Relaxed structures: F-43m CdSe(110) on Pca21 ZrO2(110)

3 cells of CdSe(110) on 2 of ZrO2(110), with [1-1-2] along [1-10]; the film is strained by −2.3% and −3.9% in the plane and +3.3% along its normal. The learned potential PET-MAD placed the film on the substrate, for up to three pairs of terminations. DFT then relaxed up to 6 Å on each side of the interface, with the rest of the substrate held and the rest of the film rigid, and the same atoms of each slab alone.

The strained slab of F-43m CdSe(110) alone (33 Cd and 33 Se atoms), relaxed in r2SCAN+rVV10:
66
Lattice="0 7.3101 0 -10.1708 0 0 0 0 35.84" pbc="T T F"
Se -4.417 0.64 6.554
Se -1.028 3.077 6.556
Se -7.807 5.514 6.555
Cd -1.977 0.824 7.329
Cd -8.759 3.262 7.324
Cd -5.367 5.7 7.328
Cd -5.11 1.639 8.863
Cd -1.718 4.071 8.867
Cd -8.499 6.508 8.867
Se -7.725 1.702 9.085
Se -4.331 4.141 9.088
Se -0.941 6.576 9.089
Se -4.354 0.54 11.185
Se -0.961 2.974 11.187
Se -7.742 5.411 11.187
Cd -1.738 0.475 11.286
Cd -8.516 2.911 11.284
Cd -5.126 5.35 11.286
Cd -5.103 1.649 13.458
Se -7.715 1.709 13.458
Se -4.325 4.146 13.458
Cd -1.713 4.085 13.458
Cd -8.493 6.522 13.458
Se -0.935 6.583 13.458
Cd -1.713 0.43 15.689
Se -4.325 0.491 15.689
Cd -8.493 2.867 15.689
Se -0.935 2.927 15.689
Cd -5.103 5.304 15.689
Se -7.715 5.364 15.689
Cd -5.103 1.649 17.92
Se -7.715 1.709 17.92
Se -4.325 4.146 17.92
Cd -1.713 4.085 17.92
Cd -8.493 6.522 17.92
Se -0.935 6.583 17.92
Cd -1.713 0.43 20.151
Se -4.325 0.491 20.151
Cd -8.493 2.867 20.151
Se -0.935 2.927 20.151
Cd -5.103 5.304 20.151
Se -7.715 5.364 20.151
Cd -5.103 1.649 22.382
Se -7.715 1.709 22.382
Se -4.325 4.146 22.382
Cd -1.713 4.085 22.382
Cd -8.493 6.522 22.382
Se -0.935 6.583 22.382
Cd -1.746 0.473 24.552
Cd -8.527 2.91 24.552
Cd -5.136 5.346 24.552
Se -4.359 0.536 24.656
Se -0.969 2.973 24.656
Se -7.75 5.41 24.656
Se -7.72 1.707 26.752
Se -4.33 4.144 26.752
Se -0.94 6.58 26.752
Cd -5.108 1.641 26.978
Cd -1.718 4.078 26.978
Cd -8.498 6.515 26.978
Cd -1.98 0.823 28.511
Cd -8.761 3.259 28.511
Cd -5.371 5.696 28.511
Se -4.42 0.637 29.286
Se -1.03 3.073 29.286
Se -7.81 5.51 29.286

The interface (33 Cd, 80 O, 33 Se and 40 Zr atoms), relaxed in r2SCAN+rVV10:
186
Lattice="0 7.3101 0 -10.1708 0 0 0 0 56" pbc="T T F"
O -7.349 5.507 6.918
O -2.263 5.507 6.918
Zr -7.817 3.627 7.685
Zr -2.732 3.627 7.685
O -6.318 1.583 7.788
O -1.233 1.583 7.788
O -8.8 1.667 7.806
O -3.714 1.667 7.806
Zr -7.548 7.285 7.849
Zr -2.463 7.285 7.849
O -9.598 4.38 7.949
O -4.513 4.38 7.949
O -8.927 6.842 9.306
O -3.842 6.842 9.306
Zr -10.154 1.344 9.423
Zr -5.069 1.344 9.423
O -7.006 4.057 9.388
O -1.921 4.057 9.388
O -6.351 6.774 9.481
O -1.265 6.774 9.481
Zr -10.163 5.056 9.744
Zr -5.078 5.056 9.744
O -9.506 3.089 10.267
O -4.421 3.089 10.267
O -6.958 1.618 10.632
O -1.873 1.618 10.632
Zr -7.651 6.98 11.22
Zr -2.566 6.98 11.22
Zr -7.636 3.383 11.35
Zr -2.551 3.383 11.35
O -9.47 0.701 11.527
O -4.384 0.701 11.527
O -8.896 5.254 11.457
O -3.811 5.254 11.457
O -6.359 5.104 11.573
O -1.274 5.104 11.573
O -6.919 0.184 13.022
O -1.833 0.184 13.022
O -8.899 3.077 12.989
O -3.814 3.077 12.989
O -6.357 2.944 13.117
O -1.271 2.944 13.117
Zr -10.163 4.796 13.243
Zr -5.077 4.796 13.243
Zr -10.163 1.261 13.368
Zr -5.077 1.261 13.368
O -9.462 6.601 13.88
O -4.376 6.601 13.88
O -6.919 5.098 14.333
O -1.833 5.098 14.333
Zr -7.62 3.129 14.845
Zr -2.534 3.129 14.845
Zr -7.62 6.904 14.97
Zr -2.534 6.904 14.97
O -8.899 1.446 15.096
O -3.814 1.446 15.096
O -6.357 1.312 15.224
O -1.271 1.312 15.224
O -9.462 4.205 15.191
O -4.376 4.205 15.191
O -8.899 6.585 16.641
O -3.814 6.585 16.641
O -6.919 3.693 16.674
O -1.833 3.693 16.674
O -6.357 6.452 16.769
O -1.271 6.452 16.769
Zr -10.163 0.994 16.895
Zr -5.077 0.994 16.895
Zr -10.163 4.769 17.02
Zr -5.077 4.769 17.02
O -9.462 2.799 17.533
O -4.376 2.799 17.533
O -6.919 1.297 17.985
O -1.833 1.297 17.985
Zr -7.62 6.637 18.497
Zr -2.534 6.637 18.497
Zr -7.62 3.102 18.622
Zr -2.534 3.102 18.622
O -8.899 4.954 18.748
O -3.814 4.954 18.748
O -9.462 0.403 18.843
O -4.376 0.403 18.843
O -6.357 4.821 18.876
O -1.271 4.821 18.876
O -8.909 2.815 20.301
O -3.815 2.765 20.264
O -6.968 7.21 20.32
O -1.816 7.238 20.311
O -1.271 2.668 20.389
O -6.367 2.617 20.507
Zr -5.081 4.48 20.536
Zr -0.005 4.487 20.529
Zr -10.164 1.026 20.639
Zr -5.111 0.902 20.661
O -4.373 6.258 21.121
O -9.527 6.34 21.199
O -1.794 4.797 21.607
O -6.92 4.828 21.656
Zr -2.599 2.824 22.119
O -3.828 1.082 22.331
Zr -7.537 2.89 22.295
Zr -7.771 6.535 22.262
Zr -2.506 6.63 22.275
O -8.909 1.222 22.415
O -4.426 3.822 22.442
O -1.274 1.16 22.555
O -9.417 3.958 22.592
O -6.385 0.777 22.656
O -3.785 6.141 23.814
O -6.667 3.395 23.949
O -2.167 3.658 23.92
O -1.145 6.336 23.851
Zr -5.063 0.372 24.142
Zr -10.089 0.67 24.069
O -8.695 6.47 24.054
Zr -0.389 4.432 24.17
Zr -4.84 4.228 24.367
O -4.377 2.051 24.869
O -5.976 5.909 24.89
O -0.058 2.446 25.053
Cd -7.56 6.039 26.412
Se -7.193 1.335 26.47
Se -0.014 5.648 26.705
Se -3.534 4.188 26.905
Cd -1.111 3.145 26.965
Cd -4.714 1.873 27.132
Cd -7.744 2.277 28.84
Se -7.123 4.846 28.825
Cd -1.05 6.882 28.809
Se -3.616 0.218 28.868
Se -0.185 2.062 29.074
Cd -4.58 5.107 29.129
Se -7.032 1.157 31.13
Cd -1.053 3.461 31.115
Se -3.656 3.691 31.131
Cd -7.836 5.962 31.103
Se -0.289 5.955 31.148
Cd -4.418 1.185 31.185
Cd -7.831 2.318 33.364
Se -0.273 2.379 33.363
Se -7.053 4.816 33.363
Cd -4.441 4.755 33.364
Cd -1.051 7.192 33.364
Se -3.663 7.252 33.363
Cd -4.441 1.1 35.595
Se -7.053 1.161 35.594
Cd -1.051 3.537 35.595
Se -3.663 3.597 35.594
Cd -7.831 5.973 35.595
Se -0.273 6.034 35.594
Cd -7.831 2.318 37.826
Se -0.273 2.379 37.825
Se -7.053 4.816 37.825
Cd -4.441 4.755 37.826
Cd -1.051 7.192 37.826
Se -3.663 7.252 37.825
Cd -4.441 1.1 40.057
Se -7.053 1.161 40.056
Cd -1.051 3.537 40.057
Se -3.663 3.597 40.056
Cd -7.831 5.973 40.057
Se -0.273 6.034 40.056
Cd -7.831 2.318 42.288
Se -0.273 2.379 42.287
Se -7.053 4.816 42.287
Cd -4.441 4.755 42.288
Cd -1.051 7.192 42.288
Se -3.663 7.252 42.287
Cd -4.474 1.143 44.457
Cd -1.084 3.579 44.457
Cd -7.864 6.016 44.457
Se -7.087 1.206 44.561
Se -3.697 3.643 44.561
Se -0.307 6.08 44.561
Se -0.278 2.376 46.657
Se -7.058 4.813 46.657
Se -3.668 7.25 46.657
Cd -7.836 2.311 46.883
Cd -4.446 4.748 46.883
Cd -1.055 7.184 46.883
Cd -4.708 1.492 48.417
Cd -1.318 3.929 48.417
Cd -8.099 6.366 48.417
Se -7.148 1.306 49.191
Se -3.758 3.743 49.191
Se -0.367 6.18 49.191
